Relaxed surfaces of AgNa23Si12O36 (P1)

Miller indices refer to the conventional cell with roughly a = 10.5 Å, b = 10.6 Å, c = 11.4 Å, alpha = 62.4°, beta = 90.0°, gamma = 120.0°. A slab's termination, or an adsorbate's site, needn't be the most stable one. Unless it was free, the lattice is the bulk crystal's, which may come from another functional.

A (2-10) slab (2 Ag, 46 Na, 72 O and 24 Si atoms), relaxed in r2SCAN with the first 48 atoms held:
144
Lattice="11.3612 0 0 1.6301 15.3979 0 0 0 23.743" pbc="T T F"
O 10.331 1.452 10.534
O 3.049 3.996 10.549
O 10.997 4.888 10.544
O 3.718 7.439 10.535
O 7.767 10.011 10.541
O 7.914 14.269 10.534
O 6.936 2.335 10.551
O 7.133 6.545 10.604
O 11.163 9.123 10.558
O 3.871 11.616 10.555
O 11.756 12.575 10.553
O 4.577 15.194 10.573
Na 8.219 0.455 10.903
Na 5.153 0.838 10.93
Na 0.925 3.024 10.916
Na 9.198 3.402 10.92
Na 4.997 5.574 10.934
Na 1.912 5.959 10.915
Na 9.048 8.14 10.943
Na 5.974 8.513 10.916
Na 1.722 10.732 10.929
Na 10.006 11.08 10.929
Na 5.812 13.286 10.918
Ag 2.815 13.593 11.074
Na 2.549 0.469 12.718
Na 10.822 0.844 12.669
Na 6.604 3.019 12.709
Na 3.53 3.401 12.706
Na 10.663 5.583 12.697
Na 3.37 8.158 12.685
Na 11.651 8.526 12.71
Na 7.413 10.716 12.699
Na 4.343 11.096 12.718
Na 11.469 13.297 12.693
Na 8.394 13.666 12.69
Na 7.589 5.956 12.768
O 4.671 1.445 13.087
O 1.262 2.331 13.068
O 8.726 3.992 13.076
O 5.325 4.883 13.088
O 1.412 6.56 13.062
O 9.384 7.446 13.099
O 5.495 9.144 13.067
O 2.079 10.021 13.081
O 9.523 11.709 13.077
O 6.137 12.594 13.072
O 10.173 15.156 13.059
O 2.181 14.319 13.159
Na 8.27 0.45 7.516
Na 5.164 0.848 7.532
Na 0.949 3.012 7.533
Na 9.218 3.426 7.532
Na 5.004 5.589 7.536
Na 1.897 5.991 7.511
Na 9.072 8.149 7.547
Na 5.973 8.561 7.503
Na 1.768 10.7 7.527
Na 10.038 11.123 7.531
Na 5.826 13.266 7.517
Na 2.735 13.666 7.599
O 10.347 1.485 7.813
O 6.978 2.288 7.826
O 3.018 4.048 7.824
O 11.027 4.865 7.817
O 3.708 7.421 7.804
O 11.151 9.171 7.832
O 7.788 9.992 7.812
O 3.848 11.715 7.818
O 11.856 12.543 7.835
O 7.892 14.29 7.807
O 4.545 15.102 7.846
O 7.064 6.625 7.873
O 4.646 9.487 9.149
O 10.165 14.222 9.147
Si 2.7 0.559 9.179
Si 10.983 0.92 9.17
O 1.244 1.378 9.186
O 3.815 1.821 9.15
Si 6.751 3.127 9.17
Si 3.683 3.488 9.167
O 5.3 3.962 9.16
O 7.872 4.384 9.168
Si 10.81 5.691 9.17
Si 7.743 6.052 9.204
O 9.36 6.527 9.175
O 11.935 6.944 9.171
Si 3.511 8.242 9.162
Si 11.807 8.613 9.181
O 2.064 9.085 9.183
Si 7.573 10.815 9.167
Si 4.512 11.15 9.155
O 6.117 11.645 9.169
O 8.685 12.077 9.168
Si 11.616 13.385 9.175
Si 8.552 13.746 9.159
O 12.717 14.653 9.162
Si 8.376 0.547 14.442
O 9.518 1.788 14.419
Si 1.074 3.122 14.448
Si 9.378 3.448 14.435
Si 2.051 6.054 14.443
O 3.663 6.529 14.439
O 6.206 6.969 14.442
O 10.312 9.526 14.443
Si 10.174 11.196 14.449
O 11.792 11.667 14.444
O 3.002 12.088 14.447
Si 5.946 13.394 14.449
Si 5.312 0.924 14.462
O 6.931 1.393 14.472
O 10.98 3.954 14.456
O 2.186 4.385 14.458
Si 5.111 5.691 14.456
Si 9.197 8.272 14.458
Si 6.111 8.637 14.456
O 7.738 9.083 14.476
Si 1.88 10.829 14.451
Si 2.88 13.751 14.494
O 4.491 14.228 14.45
O 7.066 14.652 14.453
O 4.652 1.471 15.813
O 1.296 2.283 15.793
O 8.729 3.917 15.828
O 5.306 4.856 15.808
O 1.396 6.616 15.79
O 9.472 7.472 15.829
O 5.446 9.212 15.789
O 2.098 10.009 15.807
O 9.524 11.738 15.805
O 6.161 12.566 15.801
O 10.242 15.11 15.786
O 2.25 14.282 15.864
Ag 7.743 5.944 15.982
Na 2.588 0.443 16.123
Na 10.843 0.84 16.085
Na 6.611 3.026 16.134
Na 3.517 3.416 16.108
Na 10.726 5.57 16.133
Na 3.392 8.155 16.092
Na 11.659 8.576 16.111
Na 7.44 10.717 16.113
Na 4.334 11.147 16.116
Na 11.514 13.265 16.117
Na 8.413 13.692 16.091

A (2-10) slab (2 Ag, 46 Na, 72 O and 24 Si atoms), relaxed in r2SCAN with the first 60 atoms held:
144
Lattice="11.3612 0 0 1.6301 15.3979 0 0 0 25.206" pbc="T T F"
Si 8.373 0.564 10.767
Si 5.321 0.915 10.786
O 6.93 1.409 10.792
O 9.525 1.792 10.753
Si 1.073 3.138 10.772
Si 9.387 3.453 10.761
O 10.983 3.97 10.777
O 2.203 4.381 10.776
Si 5.116 5.707 10.781
Si 2.068 6.047 10.765
O 3.67 6.549 10.755
O 6.239 6.954 10.773
Si 9.194 8.281 10.785
Si 6.127 8.617 10.777
O 7.74 9.1 10.794
O 10.326 9.523 10.761
Si 1.877 10.845 10.774
Si 10.187 11.187 10.772
O 11.794 11.686 10.765
O 3.017 12.085 10.769
Si 5.943 13.408 10.772
Si 2.891 13.746 10.818
O 4.493 14.245 10.771
O 7.081 14.646 10.776
O 1.268 2.319 12.135
O 8.734 3.925 12.149
O 5.258 4.884 12.147
O 1.416 6.578 12.128
O 5.462 9.159 12.128
O 2.068 10.041 12.145
O 9.542 11.703 12.144
O 6.129 12.595 12.138
O 10.21 15.146 12.129
O 4.665 1.432 12.152
O 9.44 7.503 12.167
O 2.264 14.252 12.198
Na 2.55 0.449 12.537
Na 10.837 0.822 12.51
Na 6.585 3.04 12.523
Na 3.507 3.389 12.523
Na 10.675 5.594 12.512
Na 3.351 8.162 12.497
Na 11.646 8.545 12.525
Na 7.418 10.731 12.51
Na 4.33 11.109 12.514
Na 11.49 13.281 12.528
Na 8.405 13.665 12.509
Ag 7.678 5.902 12.669
Na 8.233 0.467 14.279
Na 5.153 0.834 14.304
Na 0.915 3.024 14.293
Na 9.206 3.405 14.312
Na 4.971 5.606 14.287
Na 1.896 5.974 14.284
Na 9.042 8.176 14.313
Na 5.954 8.551 14.263
Na 1.735 10.726 14.304
Na 10.023 11.108 14.3
Na 5.794 13.29 14.291
Na 2.721 13.662 14.363
Ag 4.172 13.447 8.297
Na 10.803 0.928 9.072
Na 3.572 3.505 9.127
Na 10.688 5.59 9.147
Na 3.384 8.069 9.085
Na 7.486 10.644 9.098
Na 11.454 13.273 9.142
Na 8.474 13.739 9.136
Na 6.644 3.053 9.168
Na 7.625 5.97 9.243
Na 11.666 8.521 9.174
Na 4.312 10.851 9.326
O 6.014 12.629 9.326
Na 2.609 0.704 9.388
O 4.681 1.466 9.42
O 1.242 2.345 9.387
O 8.736 4.002 9.404
O 5.351 4.886 9.419
O 1.428 6.579 9.389
O 9.408 7.45 9.43
O 5.534 9.124 9.373
O 2.127 10.022 9.415
O 9.517 11.753 9.417
O 2.326 14.263 9.36
O 10.231 15.15 9.393
O 10.372 1.449 14.585
O 6.938 2.346 14.613
O 3.037 4.068 14.594
O 10.991 4.913 14.615
O 3.638 7.465 14.587
O 11.188 9.144 14.633
O 7.767 10.024 14.573
O 3.861 11.67 14.593
O 11.831 12.606 14.588
O 7.873 14.249 14.574
O 4.502 15.154 14.617
O 7.053 6.617 14.708
O 3.802 1.867 15.875
O 4.649 9.467 15.922
O 6.114 11.64 15.926
O 10.126 14.245 15.895
Si 2.704 0.578 16.001
Si 10.974 0.905 15.988
O 1.232 1.38 15.991
Si 6.73 3.132 16.001
Si 3.669 3.514 15.966
O 5.293 3.989 15.982
O 7.86 4.389 16.005
Si 10.809 5.698 16.008
O 9.348 6.525 16.011
O 11.927 6.953 16.004
Si 3.494 8.25 15.986
Si 11.799 8.63 16.035
Si 7.558 10.82 15.959
Si 4.509 11.139 15.974
O 8.666 12.077 15.954
Si 11.581 13.396 15.982
Si 8.524 13.747 15.965
O 12.676 14.653 15.976
Si 7.74 6.05 16.058
O 2.053 9.1 16.054
O 10.281 1.52 17.29
O 6.945 2.293 17.339
O 3.007 4.043 17.32
O 11.025 4.849 17.342
O 3.749 7.386 17.306
O 7.77 9.957 17.287
O 3.905 11.618 17.347
O 11.604 12.501 17.284
O 7.876 14.302 17.307
O 7.091 6.591 17.409
O 11.08 9.138 17.36
O 4.696 15.27 17.361
Na 8.25 0.404 17.641
Na 5.127 0.836 17.66
Na 0.942 2.959 17.675
Na 9.192 3.423 17.679
Na 5.004 5.554 17.689
Na 1.904 5.991 17.659
Na 9.051 8.135 17.702
Na 5.935 8.57 17.652
Na 1.81 11.004 17.688
Na 9.946 11.09 17.674
Na 5.527 13.278 17.7
